Relaxed structures: BaHf0.25Ti0.75O3/SrSnO3 on BaHf0.25Ti0.75O3(001)

Each layer is strained to the substrate's lattice, and an alloy is one ordered cell. In a superlattice, the layers' middles were held while the interfaces relaxed.

Bulk SrSnO3, strained in its (001) plane, started from a⁻a⁻c⁺ tilts (SrSnO3), relaxed in r2SCAN:
{"group": "Pnma", "cell": {"a": 5.713, "b": 8.101, "c": 5.713}, "sites": [["O", "4c", 0.0131, 0.25, 0.0665], ["O", "8d", 0.2169, 0.0351, 0.7166], ["Sn", "4a", 0, 0, 0], ["Sr", "4c", 0.0266, 0.75, 0.4946]]}

Bulk SrSnO3, strained in its (001) plane, started from a⁻a⁻c⁻ tilts (SrSnO3), relaxed in r2SCAN:
{"group": "C2/c", "cell": {"a": 9.889, "b": 5.713, "c": 5.713, "beta": 124.65}, "sites": [["O", "4e", 0, 0.3005, 0.75], ["O", "8f", 0.2264, 0.0401, 0.6865], ["Sn", "4c", 0.25, 0.25, 0], ["Sr", "4e", 0, 0.2532, 0.25]]}

A superlattice of the two layers (11 Ba, 3 Hf, 72 O, 13 Sn, 13 Sr and 8 Ti atoms), relaxed in r2SCAN:
120
Lattice="5.713 0 0 0 5.713 0 0 0.0002 48.5532" pbc="T T T"
O 4.17 1.339 0.098
O 4.397 4.182 0.095
Ba 2.865 0.023 2.089
O 2.769 2.844 2.1
Ba 5.704 2.885 2.091
O 0.083 5.694 2.092
Ti 0.016 0.135 4.044
O 4.327 1.374 4.033
O 4.241 4.228 4.038
O 1.409 1.37 4.087
Ti 2.841 2.989 4.072
O 1.448 4.227 4.091
Ba 2.862 0.029 6.047
Ba 5.706 2.882 6.047
O 5.702 5.687 6.007
O 2.865 2.838 6.057
Hf 0 0 8.082
O 1.469 1.469 8.082
O 4.244 1.469 8.082
Ti 2.856 2.857 8.082
O 1.469 4.244 8.082
O 4.244 4.244 8.082
Ba 2.857 0 10.144
Ba 0 2.857 10.144
O 2.857 2.857 10.131
O 0 0 10.169
Ti 0 0 12.123
O 1.428 1.429 12.123
O 4.285 1.429 12.123
Ti 2.856 2.857 12.123
O 1.428 4.285 12.123
O 4.285 4.285 12.123
O 0 0 14.078
Ba 2.856 0 14.102
Ba 0 2.857 14.102
O 2.856 2.857 14.116
Hf 0.002 0.002 16.17
O 1.469 1.47 16.16
O 4.247 1.471 16.175
Ti 2.855 2.859 16.166
O 1.471 4.247 16.156
O 4.248 4.243 16.172
Ba 2.879 0.004 18.214
Ba 0.031 2.861 18.216
O 2.813 2.863 18.2
O 0.002 5.708 18.259
Ti 0.125 0.01 20.233
O 4.23 1.463 20.157
Ti 2.999 2.864 20.195
O 4.202 4.275 20.182
O 1.385 1.38 20.259
O 1.378 4.332 20.271
Sr 2.91 0.048 22.117
O 5.516 0.006 22.161
O 2.942 2.801 22.153
Ba 0.031 2.881 22.165
O 1.677 4.514 24.003
O 1.248 1.605 24.134
Sn 2.851 2.847 24.233
Sn 0.026 5.693 24.237
O 4.101 1.224 24.401
O 4.489 4.081 24.438
Sr 2.871 5.585 26.232
O 0.324 0.023 26.272
Sr 5.699 2.711 26.274
O 2.536 2.947 26.267
O 4.082 1.226 28.011
O 4.494 4.075 28.045
Sn 2.863 2.86 28.298
Sn 5.706 5.708 28.3
O 1.226 1.628 28.544
O 1.628 4.482 28.573
Sr 2.826 0.151 30.321
O 3.228 2.773 30.326
Sr 0.032 3.006 30.32
O 5.339 5.648 30.326
O 1.237 1.617 32.068
O 1.619 4.474 32.068
Sn 0 0 32.352
Sn 2.856 2.857 32.352
O 4.094 1.239 32.636
O 4.476 4.096 32.636
O 0.38 0.075 34.377
Sr 5.682 2.705 34.377
O 2.477 2.931 34.377
Sr 2.887 5.562 34.377
O 4.094 1.239 36.118
O 4.476 4.096 36.118
Sn 0 0 36.402
Sn 2.856 2.857 36.402
O 1.237 1.617 36.687
O 1.619 4.474 36.687
Sr 2.826 0.152 38.427
O 3.236 2.782 38.427
Sr 0.031 3.008 38.427
O 5.333 5.639 38.427
O 1.24 1.615 40.159
O 1.618 4.471 40.158
Sn 2.858 2.856 40.442
Sn 0 5.713 40.44
O 4.097 1.241 40.728
O 4.475 4.097 40.727
O 0.381 0.073 42.454
Sr 5.685 2.702 42.461
O 2.48 2.932 42.457
Sr 2.888 5.558 42.462
O 4.081 1.221 44.218
O 4.493 4.077 44.22
Sn 2.851 2.852 44.475
Sn 0.01 5.708 44.466
O 1.221 1.632 44.74
O 1.639 4.49 44.745
Sr 2.858 0.119 46.506
O 3.18 2.803 46.487
Sr 0.011 2.969 46.507
O 5.425 5.673 46.483
O 1.33 1.565 48.361
O 1.553 4.409 48.357
Hf 5.699 0.025 48.519
Sn 2.869 2.88 48.533
